Relaxed point defects in In4Ga2O9 (C2/c)

Each is one defect in a periodic cell, named by the atoms that it adds and removes. Nearby atoms may have rearranged, and its site needn't be the most stable one. Unless it was free, the lattice is the bulk crystal's, which may come from another functional.

O in place of one Ga atom (Ga11In24O55, charge -1), loosely relaxed in r2SCAN:
90
Lattice="5.0612 -8.7652 0.0008 5.0612 8.7652 0.0008 -3.3719 0 12.2764" pbc="T T T"
In 4.174 -4.381 0.032
In 7.619 1.451 0.013
In 2.483 -1.501 0.297
In 4.286 1.441 0.292
O 5.864 -5.333 1.042
O 4.319 -2.443 0.982
O 7.578 -2.44 1.039
O 6.106 0.351 1.008
O 9.321 0.475 0.957
O 4.176 3.49 0.967
O 5.759 6.234 1.002
O 7.575 3.395 1.076
O 2.275 0.753 1.188
O 2.242 1.179 2.589
O 2.363 -1.558 2.693
O 4.543 1.393 2.657
In 4.276 -8.405 3.048
Ga 5.857 -5.258 3.046
Ga 7.592 -2.461 3.037
O 0.925 1.589 2.995
Ga 2.523 -5.377 3.062
O 4.179 -4.471 3.076
Ga 0.863 -2.516 3.055
In 4.187 -2.336 3.092
O 6.066 -1.402 3.136
Ga 6.017 0.468 3.064
O 7.592 1.5 3.107
In 4.174 3.323 3.081
O 2.393 4.446 3.074
O 5.996 4.383 3.118
O 4.229 7.068 3.076
O 2.536 -5.366 5.087
O 0.871 -2.434 5.069
O -0.793 0.459 5.142
O 5.9 0.492 5.091
O 0.815 3.392 5.055
O 2.547 6.319 5.099
O 4.22 -2.425 5.18
O 4.199 3.378 5.175
O 2.547 0.501 5.259
In 4.23 -4.416 6.148
In 5.92 -1.46 6.137
In 2.512 -1.407 6.138
In 7.595 1.468 6.099
In 2.512 4.402 6.133
In 5.898 4.378 6.103
In -0.807 -1.501 6.166
In 0.871 1.434 6.184
In 4.21 1.416 6.19
O 2.518 -3.394 7.114
O 7.613 -0.476 7.14
O 4.206 -6.358 7.211
O 5.906 -3.417 7.202
O 5.914 2.425 7.197
O 2.503 2.505 7.183
O 4.223 5.345 7.217
O 0.816 -0.532 7.278
O 4.254 -0.541 7.267
O 0.707 -4.452 9.204
O 4.323 -4.455 9.156
In 2.511 -3.391 9.187
O 5.822 -1.535 9.219
Ga 4.237 -0.491 9.212
O 0.697 1.383 9.213
O 4.323 1.399 9.186
Ga -0.852 2.44 9.238
Ga 5.877 2.446 9.166
Ga 0.838 5.352 9.192
Ga 4.217 5.355 9.245
In 2.562 8.268 9.245
O 2.505 -7.157 9.29
O -0.707 -1.552 9.259
Ga 0.805 -0.47 9.297
In 2.504 2.434 9.257
O 2.536 4.536 9.262
O 2.494 -1.277 9.356
O 0.769 -6.285 11.186
O 4.282 -0.491 11.167
O -0.827 2.439 11.223
O 0.794 5.344 11.157
O -0.844 -3.394 11.264
O 2.522 -3.428 11.258
O 2.513 2.397 11.342
O -2.442 -0.485 11.354
O 0.712 -0.4 11.402
In 2.471 -7.205 12.089
In 5.883 -1.504 12.239
In 2.553 -1.449 12.183
In 2.513 4.389 12.216
In 4.201 -4.379 12.264

O in place of one Ga atom (Ga11In24O55, charge -3), loosely relaxed in r2SCAN:
90
Lattice="5.0612 -8.7652 0.0008 5.0612 8.7652 0.0008 -3.3719 0 12.2764" pbc="T T T"
In 5.917 -1.415 0.016
In 7.599 1.456 0.001
In 5.89 4.363 0.003
In 0.87 1.487 0.138
In 2.458 -1.477 0.343
O 2.608 0.53 0.851
O 4.171 3.351 0.927
O 5.899 -5.217 1.028
O 4.29 -2.437 0.989
O 7.589 -2.396 1.024
O 9.2 0.4 0.97
O 5.718 6.216 1.02
O 5.915 0.521 1.051
O 7.588 3.402 1.061
O 0.711 1.57 2.537
O 2.326 -1.621 2.738
In 4.007 3.215 3.01
O 2.387 4.563 3.048
In 4.237 -8.41 3.087
Ga 2.511 -5.369 3.077
Ga 5.893 -5.254 3.08
O 4.18 -4.47 3.085
Ga 0.832 -2.578 3.078
Ga 7.588 -2.401 3.069
In 4.168 -2.332 3.115
O 6.048 -1.37 3.067
Ga 5.998 0.506 3.058
O 7.571 1.517 3.054
O 5.923 4.311 3.079
O 4.231 7.069 3.13
O 1.936 1.944 3.299
O 4.478 1.323 3.479
O 2.535 -5.383 5.09
O 0.877 -2.469 5.103
O 6.144 0.388 5.15
O 0.777 3.465 5.094
O 4.143 3.465 5.14
O 2.55 6.339 5.123
O 4.238 -2.413 5.208
O -0.769 0.475 5.162
O 2.526 0.356 5.322
In 4.287 1.372 5.806
In 4.22 -4.403 6.137
In 0.918 1.453 6.087
In 5.872 4.345 6.079
In 2.57 -7.299 6.224
In -0.787 -1.509 6.162
In 5.968 -1.469 6.2
In 2.516 4.413 6.16
In 2.544 -1.446 6.296
O 2.509 -3.457 7.124
O 2.509 2.485 7.117
O 4.257 -6.349 7.203
O 5.921 -3.407 7.231
O 4.363 -0.463 7.229
O 7.69 -0.52 7.207
O 5.867 2.425 7.158
O 4.239 5.342 7.242
O 0.777 -0.502 7.274
O 2.58 -1.321 9.036
O 2.513 -7.165 9.127
O 4.337 -4.446 9.125
In 2.522 -3.413 9.2
Ga 0.866 -0.507 9.226
Ga 4.264 -0.477 9.173
O 4.343 1.403 9.248
Ga -0.857 2.445 9.204
In 2.534 2.431 9.168
Ga 5.894 2.419 9.175
O 2.544 4.533 9.242
Ga 0.848 5.345 9.205
O 0.712 -4.48 9.254
O -0.687 -1.568 9.273
O 5.82 -1.546 9.263
O 0.706 1.393 9.284
Ga 4.226 5.351 9.258
In 2.586 8.265 9.282
O 0.879 -6.357 11.239
O 0.967 -0.523 11.153
O 4.191 -0.487 11.156
O -0.92 2.503 11.152
O 0.799 5.301 11.168
O -0.855 -3.401 11.277
O 2.533 -3.371 11.25
O -2.544 -0.517 11.341
O 2.544 2.431 11.261
In 0.811 1.41 12.127
In 5.857 -1.507 12.183
In 0.825 -4.386 12.263
In 4.198 -4.365 12.266

O in place of one Ga atom (Ga11In24O55, charge -2, atomic moments summing to 0.9 μB), loosely relaxed in r2SCAN:
90
Lattice="5.0612 -8.7652 0.0008 5.0612 8.7652 0.0008 -3.3719 0 12.2764" pbc="T T T"
In 7.558 -4.377 0.027
In 5.914 -1.419 0.028
In 7.604 1.454 0.035
In 2.462 -1.456 0.313
O 2.532 0.589 0.83
O 4.172 3.357 0.941
O 4.28 -2.437 0.99
O 9.309 0.445 0.99
O 5.721 6.22 1.015
O 5.844 -5.319 1.061
O 7.587 -2.42 1.05
O 5.92 0.514 1.064
O 7.587 3.406 1.062
O 2.304 -1.561 2.719
O 2.194 1.417 2.975
O 7.609 1.517 3.033
In 4.09 3.248 3.028
O 2.377 4.478 3.01
In 4.278 -8.411 3.076
Ga 2.508 -5.366 3.073
Ga 5.813 -5.159 3.063
O 4.133 -4.409 3.11
Ga 0.835 -2.557 3.062
Ga 7.584 -2.447 3.091
In 4.141 -2.266 3.11
O 6.056 -1.386 3.059
Ga 6.036 0.494 3.084
O 0.834 1.705 3.058
O 5.95 4.339 3.09
O 4.22 7.065 3.129
O 4.512 1.336 3.465
O 2.54 -5.392 5.089
O 0.883 -2.457 5.088
O 6.136 0.385 5.143
O 0.827 3.449 5.062
O 4.158 3.474 5.148
O 2.537 6.305 5.102
O 4.225 -2.395 5.194
O -0.784 0.461 5.157
O 2.488 0.431 5.292
In 4.272 1.386 5.834
In 4.226 -4.394 6.11
In -0.793 -1.514 6.146
In 5.889 4.359 6.089
In 2.562 -7.303 6.209
In 5.951 -1.471 6.189
In 0.879 1.448 6.163
In 2.524 4.406 6.182
In 2.526 -1.418 6.251
O 2.516 -3.431 7.119
O 2.516 2.48 7.133
O 4.252 -6.339 7.197
O 5.909 -3.409 7.214
O 4.317 -0.458 7.21
O 7.673 -0.533 7.185
O 5.879 2.43 7.161
O 4.241 5.35 7.235
O 0.787 -0.507 7.279
O 2.518 -7.17 9.146
O 4.326 -4.443 9.107
O 2.563 -1.312 9.115
In 2.519 -3.407 9.205
O 5.791 -1.542 9.246
Ga 4.244 -0.472 9.174
O 4.343 1.395 9.245
In 2.537 2.435 9.183
Ga 5.891 2.423 9.157
Ga -0.855 2.452 9.188
O 2.532 4.542 9.228
Ga 0.83 5.346 9.203
O 0.709 -4.473 9.256
O -0.692 -1.562 9.253
Ga 0.852 -0.504 9.251
O 0.705 1.391 9.286
Ga 4.22 5.357 9.253
In 2.568 8.249 9.253
O -0.908 2.53 11.138
O 0.844 -6.347 11.212
O 0.904 -0.525 11.204
O 4.205 -0.48 11.197
O 0.782 5.303 11.17
O -0.864 -3.398 11.266
O 2.532 -3.394 11.274
O -2.544 -0.535 11.31
O 2.546 2.43 11.273
In 0.815 1.427 12.147
In 2.538 -7.269 12.225
In 5.859 -1.513 12.195
In 0.806 -4.381 12.251
In 2.512 4.374 12.259

O in place of one Ga atom (Ga11In24O55, charge +2, atomic moments summing to 2.6 μB), loosely relaxed in r2SCAN:
90
Lattice="5.0612 -8.7652 0.0008 5.0612 8.7652 0.0008 -3.3719 0 12.2764" pbc="T T T"
In 7.594 -4.371 0.002
In 4.207 7.284 0.009
In 4.182 -4.379 0.102
In 5.91 -1.423 0.082
In 5.918 4.402 0.077
O 4.125 -2.346 1.003
O 9.31 0.515 0.957
O 4.19 3.353 1.02
O 5.9 -5.38 1.072
O 7.61 -2.448 1.07
O 5.868 0.541 1.074
O 2.37 0.646 1.068
O 7.59 3.377 1.082
O 5.953 6.383 1.062
O 2.349 0.774 2.478
In 4.327 -8.341 3.032
Ga 5.923 -5.288 3.035
O 4.226 -4.469 3.017
Ga 0.814 -2.497 3.049
O 6.037 -1.406 2.982
Ga 6.04 0.456 3.019
O 1.191 1.451 2.988
O 6.024 4.416 2.986
Ga 2.556 -5.367 3.075
Ga 7.585 -2.457 3.077
In 4.157 -2.34 3.098
O 7.587 1.5 3.108
In 4.23 3.352 3.118
O 2.441 4.441 3.096
O 4.215 7.115 3.101
O 2.288 -1.408 3.386
O 4.439 1.291 3.449
O 0.801 3.322 5.003
O 2.522 -5.339 5.057
O 0.855 -2.497 5.095
O -0.775 0.493 5.114
O 5.949 0.456 5.073
O 2.485 6.333 5.069
O 4.227 -2.425 5.178
O 4.227 3.439 5.211
O 2.499 0.471 5.289
In 2.541 -7.269 6.051
In 4.221 -4.41 6.092
In 4.278 1.45 6.126
In 2.497 4.401 6.111
In 4.217 7.269 6.067
In 2.51 -1.498 6.211
In 5.894 -1.495 6.208
In 0.837 -4.395 6.25
In 0.784 1.468 6.253
O 7.607 -0.461 7.086
O 2.521 2.422 7.102
O 4.169 -6.314 7.21
O 5.885 -3.467 7.187
O 2.551 -3.432 7.158
O 0.797 -0.525 7.218
O 4.216 -0.466 7.205
O 5.938 2.385 7.192
O 4.18 5.409 7.192
O 0.703 -4.445 9.08
O 5.763 -1.538 9.172
O 2.51 -1.297 9.214
Ga 0.824 -0.475 9.209
Ga 4.201 -0.479 9.233
O 0.704 1.403 9.173
O 4.339 1.391 9.233
In 2.534 2.45 9.195
Ga 5.888 2.45 9.177
Ga -0.859 2.456 9.192
O 2.514 4.537 9.173
Ga 0.833 5.35 9.231
Ga 4.198 5.351 9.186
In 2.516 8.288 9.167
O 2.514 -7.143 9.311
O 4.329 -4.441 9.276
In 2.513 -3.398 9.258
O -0.731 -1.534 9.333
O 0.777 -6.241 11.185
O -0.847 -3.489 11.2
O 4.203 -0.49 11.245
O -0.836 2.44 11.217
O 0.87 5.358 11.247
O -2.528 -0.465 11.275
O 0.814 -0.427 11.255
O 2.543 2.469 11.28
O 2.487 -3.39 11.351
In 2.446 -7.204 12.06
In -0.858 -1.535 12.076
In 0.867 1.497 12.189
In 4.215 1.473 12.247

O in place of one In atom (Ga12In23O55, charge +1, atomic moments summing to 1.7 μB), loosely relaxed in r2SCAN:
90
Lattice="5.0612 -8.7652 0.0008 5.0612 8.7652 0.0008 -3.3719 0 12.2764" pbc="T T T"
In 7.589 -4.368 0.016
In 2.514 -1.458 0.057
In 7.535 1.497 0.104
In 0.901 1.525 0.222
O 9.242 0.47 0.944
O 5.889 -5.239 1.045
O 4.224 -2.448 0.962
O 2.618 0.455 1.033
O 5.841 0.459 1.023
O 4.207 3.402 0.969
O 7.583 3.494 1.031
O 7.639 -2.404 1.14
O 5.817 6.338 1.14
O 7.451 1.538 2.836
O 1.058 1.578 2.803
Ga 2.554 -5.403 3.045
Ga 5.895 -5.376 3.05
O 2.441 -1.378 3.041
Ga 5.94 0.51 3.048
In 4.219 3.402 3.046
O 4.215 -4.538 3.124
In 4.223 -2.46 3.054
Ga 0.909 -2.413 3.106
Ga 7.534 -2.404 3.104
O 6.001 -1.369 3.114
Ga 2.535 0.508 3.052
O 4.239 1.306 3.124
O 2.402 4.483 3.116
O 6.049 4.467 3.143
O 4.226 7.425 3.123
O -0.819 0.047 3.555
O -0.831 0.206 4.955
O 2.538 -5.437 5.076
O 0.808 -2.413 5.074
O 2.496 0.477 5.056
O 5.959 0.508 5.088
O 0.848 3.342 5.054
O 4.21 3.394 5.137
O 2.594 6.339 5.079
O 4.217 -2.45 5.156
In 4.235 -4.443 6.096
In 5.917 -1.463 6.109
In 2.529 -1.444 6.138
In 4.235 1.431 6.104
In 0.891 1.454 6.122
In 2.514 4.373 6.089
In 5.915 4.353 6.052
In 7.51 1.499 6.238
In 4.24 7.161 6.342
O 4.239 -6.439 7.121
O 2.507 -3.439 7.093
O 7.622 -0.48 7.122
O 2.541 2.421 7.12
O 5.924 -3.427 7.159
O 0.826 -0.461 7.17
O 4.231 -0.48 7.172
O 5.859 2.476 7.23
O 4.238 5.24 7.234
O 2.524 -7.157 9.12
O 4.34 -4.491 9.129
O -0.737 -1.548 9.083
O 2.532 -1.31 9.147
In 2.531 -3.415 9.181
O 5.775 -1.547 9.191
Ga 0.837 -0.493 9.21
Ga 4.221 -0.487 9.202
O 0.712 1.385 9.235
O 4.347 1.377 9.223
Ga -0.851 2.41 9.235
In 2.538 2.427 9.201
O 2.512 4.522 9.238
Ga 0.831 5.339 9.172
Ga 4.199 5.334 9.233
Ga 5.896 2.423 9.255
In 2.518 8.285 9.258
O 0.71 -4.466 9.377
O -0.904 -3.343 11.226
O 0.819 -0.53 11.17
O 4.22 -0.486 11.231
O -0.882 2.44 11.224
O 0.811 5.352 11.202
O 0.864 -6.398 11.282
O 2.577 -3.367 11.273
O 2.533 2.445 11.292
O -2.556 -0.458 11.353
In 0.824 -4.39 12.185
In 0.823 1.429 12.195
In 5.871 -1.514 12.25
In 2.539 -1.432 12.271
In 2.515 4.422 12.271

O in place of one In atom (Ga12In23O55, charge -1), loosely relaxed in r2SCAN:
90
Lattice="5.0612 -8.7652 0.0008 5.0612 8.7652 0.0008 -3.3719 0 12.2764" pbc="T T T"
In 5.857 -7.296 0.024
In 2.506 -1.45 0.083
In 2.52 4.378 0.091
In 7.572 1.472 0.319
O 9.293 0.458 0.901
O 4.225 -2.445 0.973
O 5.789 0.398 1.028
O 4.226 3.396 0.977
O 7.584 3.567 1.025
O 5.892 -5.371 1.076
O 7.601 -2.397 1.111
O 2.505 0.52 1.057
O 5.831 6.331 1.106
O 7.282 1.657 2.784
Ga 2.532 -5.353 3.047
O 2.434 -1.378 3.001
O 2.421 4.483 3.032
Ga 5.904 -5.363 3.068
O 4.219 -4.533 3.065
In 4.222 -2.454 3.077
Ga 0.892 -2.4 3.095
Ga 7.545 -2.411 3.093
Ga 2.533 0.507 3.064
Ga 5.915 0.509 3.053
O 4.222 1.292 3.072
In 4.223 3.375 3.065
O 6.007 -1.376 3.167
O 6.019 4.494 3.159
O 4.217 7.254 3.197
O 1.162 1.647 3.413
O 4.13 8.668 3.485
O -0.872 0.195 4.944
O 2.565 -5.397 5.066
O 0.864 -2.417 5.098
O 2.664 0.376 5.112
O 5.939 0.513 5.087
O 0.833 3.544 5.108
O 2.572 6.309 5.093
O 4.213 -2.464 5.175
O 4.208 3.377 5.155
In 0.914 1.458 5.794
In 5.925 4.354 6.038
In 5.924 -1.465 6.069
In 7.563 1.479 6.123
In 4.247 -4.427 6.203
In 2.549 -1.449 6.216
In 4.256 1.42 6.21
In 2.521 4.389 6.165
In -0.799 -1.568 6.289
O 4.266 -6.476 7.072
O 2.516 -3.448 7.12
O 7.614 -0.478 7.098
O 0.833 -0.412 7.136
O 2.498 2.402 7.1
O 5.939 -3.364 7.229
O 4.284 -0.524 7.231
O 5.922 2.47 7.207
O 4.239 5.265 7.214
O -0.717 -1.546 9.033
O 4.35 -4.498 9.069
O 2.511 -1.323 9.116
O 4.351 1.389 9.124
O 2.526 -7.15 9.162
In 2.54 -3.424 9.205
Ga 0.829 -0.481 9.17
Ga 4.217 -0.486 9.241
Ga -0.846 2.402 9.192
In 2.535 2.411 9.211
Ga 5.896 2.449 9.244
O 2.525 4.51 9.231
Ga 0.842 5.357 9.211
Ga 4.209 5.352 9.227
In 2.53 8.279 9.193
O 0.716 -4.437 9.273
O 5.785 -1.533 9.269
O 0.711 1.387 9.266
O 0.82 -6.307 11.21
O -0.878 -3.335 11.194
O 0.793 -0.532 11.159
O 4.147 -0.494 11.189
O -0.881 2.455 11.203
O 0.793 5.352 11.213
O 2.569 -3.415 11.289
O -2.471 -0.52 11.26
O 2.557 2.413 11.319
In 0.82 -4.399 12.22
In 2.524 -1.439 12.233
In 0.803 1.423 12.204
In 2.522 4.424 12.236
In 5.864 -1.428 12.25

O in place of one In atom (Ga12In23O55, charge -3), loosely relaxed in r2SCAN:
90
Lattice="5.0612 -8.7652 0.0008 5.0612 8.7652 0.0008 -3.3719 0 12.2764" pbc="T T T"
In 7.57 -4.361 0.039
In 9.269 -1.45 0.022
In 5.942 4.435 0.044
In 0.825 1.449 0.13
In 7.609 1.44 0.234
O 9.295 0.42 0.942
O 5.857 -5.334 0.981
O 4.216 -2.452 0.954
O 7.551 -2.377 1.039
O 2.6 0.467 1.015
O 5.802 0.454 1.008
O 4.217 3.465 0.974
O 7.644 3.475 0.983
O 5.96 6.386 1.038
O 7.381 1.56 2.844
Ga 2.564 0.566 3.042
O 1.081 1.564 3.002
O 2.221 4.463 3.001
O 6.228 4.451 3.015
Ga 2.6 -5.45 3.067
Ga 5.857 -5.442 3.051
O 4.227 -4.539 3.083
Ga 0.936 -2.43 3.081
In 4.228 -2.448 3.056
Ga 7.527 -2.425 3.087
O 2.457 -1.336 3.073
O 6.001 -1.336 3.068
Ga 5.9 0.568 3.054
O 4.232 1.455 3.085
In 4.219 3.714 3.065
O 4.232 6.025 3.143
O -0.85 -0.323 4.36
O 4.182 -7.743 4.91
O 2.546 -5.344 5.109
O 0.977 -2.475 5.118
O 2.576 0.49 5.098
O 5.896 0.51 5.09
O 0.839 3.447 5.116
O 2.406 6.284 5.116
O 4.223 -2.428 5.159
O 4.213 3.457 5.152
In 0.86 1.482 6.017
In 4.236 7.198 6.033
In 0.87 -4.388 6.124
In 4.239 -4.405 6.139
In 5.9 -1.439 6.141
In 4.235 1.471 6.106
In 7.569 1.51 6.111
In 2.534 -1.412 6.157
In 2.487 4.404 6.154
O 2.558 -3.412 7.137
O 7.648 -0.467 7.072
O 0.786 -0.437 7.127
O 2.526 2.439 7.131
O 4.23 -6.314 7.232
O 5.879 -3.392 7.244
O 4.238 -0.466 7.203
O 5.895 2.455 7.205
O 4.216 5.352 7.178
O -0.711 -1.53 9.133
O 2.51 -1.29 9.091
O 2.522 -7.137 9.168
O 0.713 -4.434 9.182
In 2.536 -3.391 9.194
O 5.789 -1.5 9.186
Ga 0.829 -0.469 9.153
Ga 4.21 -0.462 9.218
O 0.71 1.401 9.231
O 4.333 1.405 9.155
In 2.529 2.44 9.232
Ga 5.892 2.445 9.234
Ga -0.853 2.451 9.212
O 2.525 4.54 9.187
Ga 0.843 5.384 9.233
Ga 4.211 5.37 9.184
In 2.546 8.307 9.168
O 4.352 -4.439 9.256
O 0.845 -0.503 11.143
O 0.83 -6.341 11.18
O -0.854 -3.382 11.157
O -2.48 -0.481 11.238
O 4.171 -0.481 11.167
O -0.87 2.437 11.224
O 0.851 5.4 11.222
O 2.539 -3.379 11.256
O 2.553 2.447 11.318
In 0.831 -4.412 12.196
In -0.823 -1.444 12.241
In 0.823 1.467 12.241
In 2.531 -1.418 12.254

O in place of one In atom (Ga12In23O55, charge -5), loosely relaxed in r2SCAN:
90
Lattice="5.0612 -8.7652 0.0008 5.0612 8.7652 0.0008 -3.3719 0 12.2764" pbc="T T T"
In 7.498 -4.479 0
In 2.492 -1.455 0.04
In 7.624 1.434 0.032
In 4.205 -4.482 0.07
In 9.243 -1.479 0.073
In 5.885 -1.447 0.062
O 4.177 -2.456 1.031
O 4.198 3.395 1.015
O 7.533 -2.47 1.128
O 9.045 0.342 1.081
O 5.864 0.454 1.125
O 7.549 3.408 1.148
O 5.869 -5.042 1.25
O 2.779 0.276 1.217
O 5.907 6.251 1.152
In 4.244 -8.267 3.077
Ga 2.492 -5.386 3.115
Ga 5.888 -5.355 3.114
Ga 0.808 -2.484 3.084
In 4.197 -2.483 3.092
Ga 7.566 -2.446 3.083
O 5.996 -1.413 3.126
Ga 2.543 0.459 3.071
Ga 5.898 0.46 3.087
O 0.997 1.533 3.064
In 4.198 3.377 3.087
O 5.996 4.403 3.148
O 4.19 7.139 3.122
O 4.156 -4.564 3.215
O 4.237 1.31 3.224
O 7.444 1.515 3.173
O 2.38 -1.439 3.269
O 2.43 4.45 3.252
O 0.758 -2.496 5.037
O 2.477 -5.38 5.136
O 5.907 0.435 5.137
O 2.495 0.513 5.099
O 0.808 3.367 5.122
O 2.478 6.352 5.11
O 4.235 -2.474 5.186
O -0.858 0.476 5.166
O 4.191 3.362 5.184
In 2.476 -1.458 6
In 2.488 4.384 6.136
In 4.196 7.256 6.118
In 4.21 1.401 6.171
In 7.553 1.469 6.199
In 5.852 4.353 6.164
In 4.173 -4.417 6.275
In 5.881 -1.498 6.259
In 0.799 1.429 6.311
O 2.403 -3.333 7.047
O 0.839 -0.612 7.104
O 2.533 2.425 7.146
O 4.2 5.36 7.138
O 4.164 -6.343 7.184
O 5.904 -3.471 7.201
O 4.167 -0.521 7.185
O 7.587 -0.501 7.182
O 5.861 2.399 7.223
O 4.011 -4.308 8.938
O 0.606 1.2 8.943
O 0.659 -4.469 9.096
O 5.734 -1.611 9.128
O 2.519 -7.139 9.179
In 2.345 -3.311 9.194
O -0.716 -1.542 9.164
O 2.507 -1.27 9.181
Ga 0.818 -0.537 9.202
Ga 4.216 -0.523 9.236
O 4.287 1.35 9.156
O 2.638 4.682 9.18
Ga 4.243 5.393 9.247
Ga 5.875 2.407 9.292
In 2.457 2.459 9.255
Ga 0.762 5.179 9.296
In 2.494 8.291 9.289
Ga -0.793 2.528 9.4
O 0.79 3.406 9.834
O 0.594 -6.214 11.162
O 0.837 -0.509 11.212
O 4.169 -0.533 11.208
O -0.816 -3.421 11.282
O 2.46 -3.378 11.299
O -2.565 -0.799 11.278
O -0.975 2.376 11.325
O 0.744 5.422 11.33
O 2.568 2.327 11.393
In 2.502 4.371 12.205
In 0.705 1.431 12.26

O in place of one In atom (Ga12In23O55, charge +2, atomic moments summing to 2.6 μB), loosely relaxed in r2SCAN:
90
Lattice="5.0612 -8.7652 0.0008 5.0612 8.7652 0.0008 -3.3719 0 12.2764" pbc="T T T"
In 2.537 -1.459 0.012
In 5.933 -1.431 0.029
In 2.541 4.394 0.006
In 5.901 4.415 0.023
In 0.906 1.508 0.16
O 9.249 0.497 0.944
O 5.908 -5.271 1.043
O 4.23 -2.435 0.974
O 2.602 0.448 1.032
O 4.217 3.403 0.982
O 7.657 -2.409 1.145
O 5.943 0.504 1.083
O 7.595 3.402 1.063
O 5.851 6.348 1.123
O 0.997 1.55 2.833
Ga 2.542 -5.297 3.04
Ga 5.889 -5.396 3.054
O 4.224 -4.521 3.093
Ga 0.908 -2.406 3.092
In 4.212 -2.446 3.064
Ga 7.522 -2.436 3.095
O 2.434 -1.372 3.082
O 5.998 -1.387 3.109
Ga 2.486 0.503 3.053
Ga 5.844 0.464 3.081
O 4.186 1.295 3.109
O 7.316 1.622 3.098
In 4.212 3.396 3.056
O 2.39 4.459 3.11
O 6.028 4.491 3.092
O 4.239 7.414 3.099
O -0.797 0.003 3.524
O -0.822 0.164 4.872
O 2.525 -5.43 5.055
O 0.801 -2.429 5.065
O 2.474 0.487 5.072
O 5.946 0.503 5.083
O 0.834 3.344 5.061
O 4.217 3.394 5.134
O 2.588 6.338 5.06
O 4.214 -2.449 5.162
In 4.237 -4.437 6.112
In 5.912 -1.473 6.123
In 2.517 -1.444 6.127
In 4.215 1.435 6.103
In 2.51 4.374 6.094
In 5.899 4.355 6.089
In 0.889 1.464 6.165
In 7.491 1.508 6.256
In 4.238 7.149 6.308
O 4.215 -6.436 7.104
O 2.509 -3.444 7.087
O 7.637 -0.48 7.098
O 2.548 2.434 7.122
O 5.924 -3.423 7.155
O 0.801 -0.481 7.161
O 4.231 -0.466 7.165
O 5.843 2.459 7.227
O 4.224 5.252 7.231
O 2.525 -7.155 9.12
O 4.351 -4.493 9.114
O 2.537 -1.306 9.128
In 2.543 -3.413 9.189
O -0.719 -1.55 9.162
O 5.778 -1.539 9.162
Ga 0.845 -0.488 9.223
Ga 4.223 -0.481 9.176
O 0.709 1.384 9.17
Ga -0.85 2.41 9.248
In 2.528 2.443 9.201
Ga 5.899 2.435 9.24
O 2.52 4.535 9.219
Ga 0.837 5.345 9.177
Ga 4.211 5.333 9.243
In 2.527 8.281 9.234
O 0.723 -4.457 9.31
O 4.342 1.386 9.267
O 0.877 -0.492 11.198
O 4.229 -0.502 11.224
O -0.856 2.43 11.225
O 0.827 5.357 11.204
O 0.883 -6.36 11.253
O -0.873 -3.393 11.25
O 2.582 -3.365 11.282
O -2.537 -0.466 11.325
O 2.519 2.449 11.288
In 0.845 -4.392 12.243
In 4.2 1.483 12.219
In 0.841 1.437 12.255
In 0.837 7.259 12.254

O in place of one In atom (Ga12In23O55, charge -2, atomic moments summing to 0.9 μB), loosely relaxed in r2SCAN:
90
Lattice="5.0612 -8.7652 0.0008 5.0612 8.7652 0.0008 -3.3719 0 12.2764" pbc="T T T"
In 4.196 -4.419 0.025
In 2.543 -1.424 0.028
In 9.265 -1.45 0.04
In 7.625 1.439 0.037
In 4.193 1.491 0.017
In 7.561 -4.362 0.074
O 9.292 0.468 0.895
O 5.876 -5.417 1.022
O 4.224 -2.43 0.986
O 7.53 -2.361 1.034
O 7.587 3.38 1.02
O 4.234 3.486 0.968
O 5.958 6.366 1.017
O 2.524 0.539 1.054
O 5.894 0.522 1.056
O 4.221 -4.524 2.982
O 2.443 -1.329 3.05
O 4.221 1.477 3.027
O 2.221 4.472 3.021
O 4.224 6.023 3.022
Ga 2.593 -5.417 3.051
Ga 5.849 -5.419 3.054
Ga 0.922 -2.413 3.09
In 4.222 -2.437 3.104
Ga 7.524 -2.409 3.088
O 5.997 -1.328 3.088
Ga 2.558 0.584 3.064
Ga 5.882 0.581 3.065
In 4.231 3.725 3.06
O 6.231 4.48 3.11
O 1.08 1.598 3.4
O 7.37 1.594 3.354
O -0.834 -0.265 3.685
O -0.84 0.286 4.941
O 2.613 -5.254 5.143
O 0.873 -2.37 5.133
O 2.661 0.443 5.111
O 5.801 0.451 5.112
O 0.797 3.534 5.132
O 4.222 3.464 5.143
O 2.518 6.388 5.118
O 4.221 -2.456 5.196
In 0.911 1.492 5.843
In 7.533 1.507 5.859
In 0.874 -4.362 6.089
In 5.897 -1.446 6.149
In 2.508 4.435 6.097
In 2.539 -1.418 6.176
In 4.239 1.475 6.183
In 4.246 -4.414 6.284
In -0.81 -1.547 6.281
O 4.232 -6.501 7.066
O 0.829 -0.397 7.146
O 7.631 -0.408 7.064
O 2.509 2.461 7.092
O 2.515 -3.377 7.164
O 5.951 -3.362 7.248
O 4.225 -0.494 7.246
O 5.932 2.459 7.161
O 4.205 5.308 7.223
O 4.35 -4.485 9.044
O -0.707 -1.526 9.092
O 4.339 1.415 9.13
O 2.528 -7.122 9.208
O 0.712 -4.436 9.18
In 2.528 -3.407 9.232
O 5.789 -1.501 9.2
O 2.5 -1.304 9.17
Ga 0.839 -0.458 9.175
Ga 4.205 -0.469 9.215
O 0.716 1.402 9.231
Ga -0.842 2.409 9.154
In 2.522 2.449 9.184
Ga 5.901 2.46 9.174
Ga 0.841 5.384 9.232
Ga 4.217 5.363 9.234
In 2.535 8.318 9.153
O 2.526 4.545 9.271
O 0.819 -6.292 11.155
O -0.818 -3.38 11.202
O -2.47 -0.501 11.224
O 0.829 -0.469 11.198
O 4.164 -0.477 11.161
O -0.845 2.476 11.194
O 0.789 5.391 11.203
O 2.532 -3.412 11.293
O 2.534 2.441 11.277
In 2.503 -7.305 12.245
In 2.555 4.433 12.245
In 2.524 -1.4 12.272
